Relaxed structures: In0.5625Al0.4375As0.4375P0.5625/In0.5Al0.5As on In0.5625Ga0.4375As(110)

Each layer is strained to the substrate's lattice, and an alloy is one quasirandom cell.

Bulk In0.5625Al0.4375As0.4375P0.5625, strained in its (110) plane (7 Al, 7 As, 9 In and 9 P atoms), relaxed in r2SCAN+rVV10:
32
Lattice="8.3382 0 0 0 11.792 0 0 0 8.0793" pbc="T T T"
As 2.089 4.319 0.89
In 4.124 5.995 0.929
P 6.347 10.354 0.884
Al 8.326 11.731 0.919
As 6.238 4.442 1.002
In 0.036 5.932 0.973
As 1.985 10.243 0.996
In 4.169 11.781 0.969
As 8.33 1.245 3.044
In 6.317 8.931 3.047
P 4.177 1.447 3.059
In 2.072 2.889 3.091
In 6.267 2.903 3.102
As 4.073 7.519 3.056
Al 2.035 8.902 3.1
As 0.113 7.362 3.155
P 6.354 4.525 5.073
Al 0.023 5.846 5.1
In 4.146 5.9 5.126
P 1.991 10.27 5.069
Al 0.026 11.687 5.13
In 4.138 11.721 5.082
P 1.982 4.409 5.175
P 6.344 10.375 5.172
P 0.109 1.363 7.044
P 4.065 1.559 7.028
Al 2.043 2.855 7.004
In 6.302 2.86 7.012
As 8.331 7.488 6.95
P 4.179 7.628 7.035
Al 2.092 8.861 7.006
Al 6.252 8.913 7.045

Bulk In0.5Al0.5As, strained in its (110) plane (8 Al, 16 As and 8 In atoms), relaxed in r2SCAN+rVV10:
32
Lattice="8.3382 0 0 0 11.792 0 0 0 8.2735" pbc="T T T"
As 6.252 4.31 0.929
As 2.192 10.321 0.928
As 2.082 4.426 1.036
In 4.204 5.945 0.997
In 8.3 5.946 0.996
As 6.14 10.211 1.034
Al 4.201 11.731 1.001
In 8.302 11.734 0.998
As 4.17 1.248 3.102
In 2.123 2.89 3.141
In 6.218 2.89 3.139
As 8.231 7.491 3.101
In 2.121 8.893 3.139
Al 6.221 8.887 3.135
As 0.002 1.361 3.208
As 4.283 7.376 3.208
As 2.191 4.541 5.173
Al 4.201 5.946 5.204
In 8.302 5.945 5.207
As 6.252 10.322 5.173
Al 4.2 11.737 5.202
Al 8.306 11.744 5.203
As 6.14 4.425 5.283
As 2.084 10.432 5.284
As 8.232 1.475 7.126
As 4.171 7.489 7.127
As 4.282 1.362 7.237
In 2.121 2.891 7.204
Al 6.221 2.893 7.207
As 0.001 7.603 7.238
Al 2.117 8.899 7.207
Al 6.224 8.893 7.208

A superlattice of the two layers (30 Al, 46 As, 34 In and 18 P atoms), relaxed in r2SCAN:
128
Lattice="8.3382 0 0 0 11.792 0 0 0 32.7056" pbc="T T T"
As 6.248 4.353 0.881
In 4.166 5.96 0.93
P 6.34 10.304 0.92
As 2.088 4.386 1.011
In -0.001 5.936 0.966
As 1.987 10.261 1.041
In 4.199 11.743 0.989
Al 8.285 11.698 0.979
As 8.323 1.227 3.078
P 4.176 1.444 3.055
In 2.061 2.872 3.138
In 6.272 2.895 3.059
As 4.079 7.496 3.052
Al 2.032 8.876 3.112
In 6.318 8.895 3.083
As 0.105 7.333 3.173
P 6.35 4.503 5.05
Al 0.019 5.825 5.119
In 4.143 5.882 5.128
P 1.992 10.248 5.078
In 4.137 11.711 5.086
P 1.979 4.393 5.215
P 6.341 10.362 5.191
Al 0.025 11.666 5.152
Al 2.045 2.836 7.033
In 6.299 2.845 7.003
As 8.328 7.471 6.964
P 4.178 7.606 7.042
Al 2.093 8.842 7.013
P 0.109 1.348 7.054
P 4.064 1.536 7.051
Al 6.247 8.898 7.062
As 2.089 4.302 8.994
In 4.125 5.979 9.02
P 6.347 10.335 8.98
Al 8.323 11.711 8.996
As 6.238 4.422 9.082
In 0.034 5.916 9.068
As 1.983 10.227 9.075
In 4.17 11.765 9.085
As 8.328 1.223 11.108
As 4.075 7.51 11.143
In 6.321 8.917 11.148
P 4.18 1.426 11.191
In 2.071 2.864 11.186
In 6.27 2.886 11.19
Al 2.036 8.888 11.173
As 0.115 7.342 11.253
P 1.994 10.257 13.134
P 6.349 4.512 13.164
Al 0.031 5.826 13.202
In 4.145 5.876 13.199
Al 0.028 11.675 13.191
In 4.138 11.712 13.233
P 1.999 4.39 13.26
P 6.345 10.359 13.283
P 0.111 1.44 15.012
As 0 7.48 15.043
Al 2.069 2.862 15.104
In 6.276 2.851 15.106
P 4.171 7.56 15.129
Al 2.119 8.839 15.053
Al 6.222 8.853 15.12
P 4.067 1.488 15.26
As 2.19 10.301 17.04
As 2.085 4.349 17.063
In -0.001 11.759 17.116
Al 4.158 11.782 17.132
As 6.248 4.394 17.209
In 0.003 5.941 17.159
In 4.163 5.974 17.151
As 6.139 10.27 17.159
In 2.128 2.909 19.247
As 8.239 7.524 19.235
As 4.163 1.249 19.261
As 0.003 1.376 19.342
In 6.207 2.895 19.343
In 2.124 8.924 19.287
Al 6.219 8.924 19.26
As 4.277 7.403 19.362
As 2.189 4.56 21.286
In 8.3 5.968 21.339
As 6.253 10.335 21.315
Al 8.306 11.762 21.346
Al 4.197 5.971 21.356
As 2.082 10.453 21.438
Al 4.198 11.748 21.352
As 6.136 4.451 21.465
As 8.23 1.487 23.279
In 2.118 2.909 23.327
As 4.168 7.511 23.28
As 4.282 1.382 23.374
Al 6.222 2.91 23.372
As 0.001 7.618 23.377
Al 2.112 8.919 23.361
Al 6.226 8.911 23.352
As 6.253 4.327 25.362
As 2.082 4.438 25.441
In 4.203 5.961 25.419
In 8.302 5.962 25.409
As 6.14 10.231 25.45
As 2.191 10.335 25.361
Al 4.198 11.747 25.401
In 8.305 11.756 25.439
As 4.168 1.266 27.486
As 8.235 7.512 27.509
Al 6.224 8.902 27.547
In 2.126 2.917 27.56
In 6.219 2.905 27.565
As 4.288 7.388 27.632
In 2.125 8.908 27.58
As 0.007 1.381 27.664
As 2.188 4.568 29.601
Al 4.211 5.976 29.642
In 8.3 5.968 29.61
As 6.257 10.335 29.579
Al 4.202 11.743 29.566
As 6.153 4.441 29.704
As 2.086 10.446 29.734
Al 8.306 11.757 29.661
As 4.28 1.434 31.515
As 4.183 7.56 31.546
In 2.084 2.872 31.603
Al 6.251 2.899 31.621
Al 6.258 8.956 31.648
As 8.227 1.388 31.677
As 8.334 7.606 31.652
Al 2.09 8.922 31.672
